Relaxed point defects in KGaTe2 (I4/mcm)

Each is one defect in a periodic cell, named by the atoms that it adds and removes. Nearby atoms may have rearranged, and its site needn't be the most stable one. Unless it was free, the lattice is the bulk crystal's, which may come from another functional.

One Te vacancy (Ga12K12Te23, charge +2), relaxed in r2SCAN+rVV10:
47
Lattice="4.2567 4.2567 10.4258 -4.2567 -4.2567 10.4258 8.5135 -8.5135 0" pbc="T T T"
K 4.156 -4.209 1.726
K 0.049 -0.104 1.722
Te 5.72 -7.054 3.402
Te 2.865 -1.382 3.462
Ga 4.307 -8.463 5.129
Ga 0.005 -4.25 5.212
K 4.268 -4.195 5.185
K 0.055 0 5.189
Te 5.72 -9.94 6.895
Te 2.852 -7.041 6.903
Te 1.431 -2.836 6.935
Te 5.694 -1.411 6.934
Te 2.849 1.44 6.936
Te 7.124 -5.639 6.954
Ga 3.841 -8.935 8.282
K 0.088 -0.014 8.649
Ga 0.028 -4.224 8.694
K 4.241 -4.16 8.656
Ga 8.531 -4.24 8.711
Ga 4.268 0.01 8.677
Te 2.805 -9.952 10.426
Te 1.457 -5.669 10.422
Te 9.912 -5.715 10.42
Te -1.415 -2.788 10.422
Te 7.065 -2.848 10.419
Te 2.86 -1.384 10.431
Te 5.68 1.414 10.417
Ga 8.522 -4.249 12.125
Ga 0.021 -4.232 12.151
K 4.245 -4.166 12.189
K 0.077 -0.01 12.195
Ga 4.275 0.018 12.172
Ga 3.84 -8.942 12.568
Te 2.844 -7.045 13.939
Te 7.12 -5.641 13.893
Te 1.432 -2.835 13.896
Te 5.691 -1.413 13.914
Te 2.847 1.44 13.911
Te 5.72 -9.948 13.952
Ga 0.015 -4.241 15.636
Ga 4.302 -8.466 15.712
K 4.259 -4.189 15.66
K 0.062 -0.007 15.653
Te 5.723 -7.052 17.425
Te 2.862 -1.382 17.399
K 4.163 -4.212 19.118
K 0.041 -0.096 19.122

One Te vacancy (Ga12K12Te23), relaxed in r2SCAN+rVV10:
47
Lattice="4.2567 4.2567 10.4258 -4.2567 -4.2567 10.4258 8.5135 -8.5135 0" pbc="T T T"
K 8.485 -8.516 1.728
K 4.247 -4.287 1.73
Te 2.859 -1.39 3.468
Te 5.646 -7.13 3.568
K 8.521 -8.494 5.194
Ga 0.004 -4.25 5.219
K 4.278 -4.242 5.189
Ga 4.27 -8.499 5.393
Te 7.117 -5.644 6.849
Te 1.433 -2.824 6.933
Te 5.694 -1.417 6.94
Te 2.842 1.439 6.938
Te 5.664 -9.872 7.189
Te 2.909 -7.1 7.191
Ga 8.513 -4.254 8.622
Ga 0.031 -4.227 8.687
K 4.269 -4.22 8.659
K 0.031 0.024 8.659
Ga 4.267 0.012 8.676
Ga 4.289 -8.486 9.118
Te 2.601 -10.153 10.439
Te 1.44 -5.661 10.427
Te 9.852 -5.714 10.425
Te 7.049 -2.92 10.424
Te -1.393 -2.807 10.425
Te 2.856 -1.386 10.432
Te 5.676 1.419 10.422
Ga 4.281 -8.495 11.751
K 8.533 -8.48 12.193
Ga 8.501 -4.265 12.227
Ga 0.023 -4.233 12.166
K 4.277 -4.227 12.192
Ga 4.272 0.019 12.179
Te 5.669 -9.877 13.67
Te 2.902 -7.092 13.665
Te 1.436 -2.827 13.909
Te 5.691 -1.415 13.914
Te 2.84 1.44 13.917
Te 7.108 -5.652 14.01
Ga 4.265 -8.5 15.457
Ga 0.012 -4.244 15.635
K 4.267 -4.233 15.661
K 0.016 0.01 15.658
Te 5.65 -7.124 17.265
Te 2.859 -1.392 17.398
K 8.475 -8.506 19.123
K 4.259 -4.296 19.12

One Te vacancy (Ga12K12Te23, charge +1, atomic moments summing to 0.6 μB), relaxed in r2SCAN+rVV10:
47
Lattice="4.2567 4.2567 10.4258 -4.2567 -4.2567 10.4258 8.5135 -8.5135 0" pbc="T T T"
K 4.196 -4.191 1.717
K 0.058 -0.068 1.715
Te 5.774 -7.005 3.419
Te 2.866 -1.386 3.465
Ga 4.318 -8.453 5.128
K 4.281 -4.206 5.197
K 0.049 0.013 5.201
Te 5.716 -9.954 6.844
Te 2.839 -7.044 6.851
Te 1.432 -2.84 6.924
Te 5.7 -1.409 6.946
Te 2.857 1.44 6.944
Te 7.152 -5.601 7.013
Ga 3.507 -9.265 8.043
K 0.042 -0.016 8.645
Ga 0.03 -4.232 8.684
K 4.25 -4.205 8.652
Ga 8.584 -4.185 8.719
Ga 4.28 0.018 8.674
Te 2.77 -9.994 10.418
Te 1.454 -5.674 10.416
Te 9.947 -5.69 10.416
Te -1.409 -2.801 10.414
Te 7.081 -2.817 10.411
Te 2.866 -1.383 10.418
Te 5.696 1.428 10.407
Ga 0.023 -4.237 12.147
Ga 8.569 -4.197 12.108
K 4.253 -4.205 12.179
K 0.037 -0.012 12.183
Ga 4.285 0.025 12.153
Ga 3.522 -9.246 12.768
Te 7.151 -5.614 13.821
Te 1.432 -2.839 13.896
Te 5.697 -1.406 13.883
Te 2.856 1.441 13.881
Te 5.702 -9.958 13.985
Te 2.828 -7.053 13.979
Ga 0.018 -4.245 15.642
K 4.279 -4.195 15.633
K 0.059 0.009 15.626
Ga 4.266 0.009 15.614
Ga 4.311 -8.454 15.702
Te 5.782 -6.994 17.394
Te 2.867 -1.385 17.378
K 4.206 -4.196 19.109
K 0.053 -0.06 19.112

One Te vacancy (Ga32K32Te63, charge -1, atomic moments summing to 0.6 μB), relaxed in r2SCAN+rVV10:
127
Lattice="0 17.027 0 -17.027 0 0 -8.5135 8.5135 13.901" pbc="T T T"
Te -14.184 1.442 0
Te -5.699 1.397 0.002
Te -9.947 2.859 0.002
Te -2.818 7.092 -0.001
Te -14.225 9.886 0.002
Te -9.939 11.344 0.002
Te -1.406 11.345 0.004
Te -11.367 15.606 0.002
Ga -16.847 4.438 1.419
K -4.201 4.243 1.726
Ga -8.508 4.257 1.741
Ga -12.782 8.499 1.748
K -8.509 8.498 1.739
Ga -4.243 8.511 1.736
Ga -17.021 12.774 1.739
K -12.783 12.773 1.739
Ga -8.52 12.763 1.75
K -4.261 12.77 1.736
Ga -12.77 17.043 1.74
K -8.509 17.021 1.739
Ga -4.256 17.023 1.736
K -17.039 17.079 1.726
K -12.816 4.257 1.753
K -17.028 8.469 1.755
Te -15.578 2.839 3.422
Te -18.444 5.71 3.423
Te -7.094 2.837 3.481
Te -9.939 5.674 3.472
Te -14.2 7.086 3.475
Te -5.674 7.106 3.468
Te -11.361 9.923 3.471
Te -2.84 9.942 3.471
Te -15.612 11.343 3.476
Te -7.112 11.347 3.493
Te -18.445 14.189 3.474
Te -9.936 14.174 3.492
Te -14.182 15.613 3.467
Te -5.679 15.607 3.477
Te -11.34 18.447 3.475
Te -2.843 18.44 3.478
Ga -17.013 4.273 5.084
K -12.79 4.234 5.213
Ga -8.52 4.255 5.211
K -4.232 4.277 5.188
K -17.05 8.495 5.213
Ga -12.779 8.507 5.217
K -8.52 8.521 5.229
Ga -4.255 8.519 5.215
Ga -17.033 12.768 5.211
K -12.76 12.763 5.23
K -4.263 12.778 5.217
Ga -12.766 17.031 5.214
K -8.508 17.021 5.216
Ga -4.252 17.033 5.21
K -17.009 17.055 5.188
Ga -8.519 12.767 5.254
Te -15.616 5.666 6.909
Te -7.098 5.674 6.945
Te -19.866 7.092 6.949
Te -11.358 7.089 6.943
Te -14.193 9.929 6.944
Te -5.674 9.935 6.949
Te -15.61 14.183 6.947
Te -11.352 15.604 6.947
Te -14.187 18.449 6.95
Te -18.429 19.887 6.889
Te -18.447 11.355 6.954
Te -9.908 11.373 7.021
Te -7.101 14.183 6.981
Te -19.865 15.599 6.951
Te -5.682 18.447 6.952
Te -9.934 19.869 6.954
Ga -17.025 21.283 8.645
Ga -21.281 8.51 8.685
K -17.014 8.505 8.682
Ga -12.768 8.514 8.692
K -8.491 8.539 8.712
K -21.306 12.751 8.686
Ga -17.023 12.769 8.689
K -12.74 12.789 8.712
Ga -21.289 17.018 8.675
K -17.029 17.029 8.67
Ga -12.771 17.026 8.684
K -8.53 17.006 8.686
K -21.28 21.281 8.67
K -12.783 21.294 8.682
Ga -8.51 21.285 8.688
Ga -8.49 12.792 8.81
Te -22.694 7.1 10.439
Te -14.196 7.097 10.429
Te -19.853 9.932 10.422
Te -11.358 9.928 10.42
Te -15.611 11.348 10.427
Te -18.45 14.187 10.425
Te -22.71 15.602 10.42
Te -14.185 15.617 10.438
Te -19.871 18.438 10.421
Te -11.353 18.459 10.42
Te -15.622 19.861 10.407
Te -7.099 19.858 10.427
Te -18.444 22.691 10.405
Te -9.931 22.705 10.421
Te -7.063 11.358 10.482
Te -9.921 14.219 10.484
K -21.319 12.765 12.144
Ga -21.294 17.021 12.149
K -8.516 16.994 12.145
Ga -17.039 21.273 12.149
Ga -21.28 8.533 12.162
K -17.026 8.512 12.161
Ga -12.769 8.518 12.165
K -8.53 8.565 12.171
Ga -17.029 12.77 12.162
K -12.715 12.754 12.172
K -17.029 17.017 12.16
Ga -12.748 17.03 12.16
K -21.294 21.286 12.162
K -12.773 21.281 12.161
Ga -8.518 21.285 12.16
Ga -8.36 12.921 12.473
Te -10.014 11.273 13.896
Te -15.611 14.187 13.899
Te -19.911 15.574 13.898
Te -14.183 18.437 13.897
Te -24.12 22.698 13.894
Te -15.627 22.685 13.898
Te -11.374 24.095 13.899
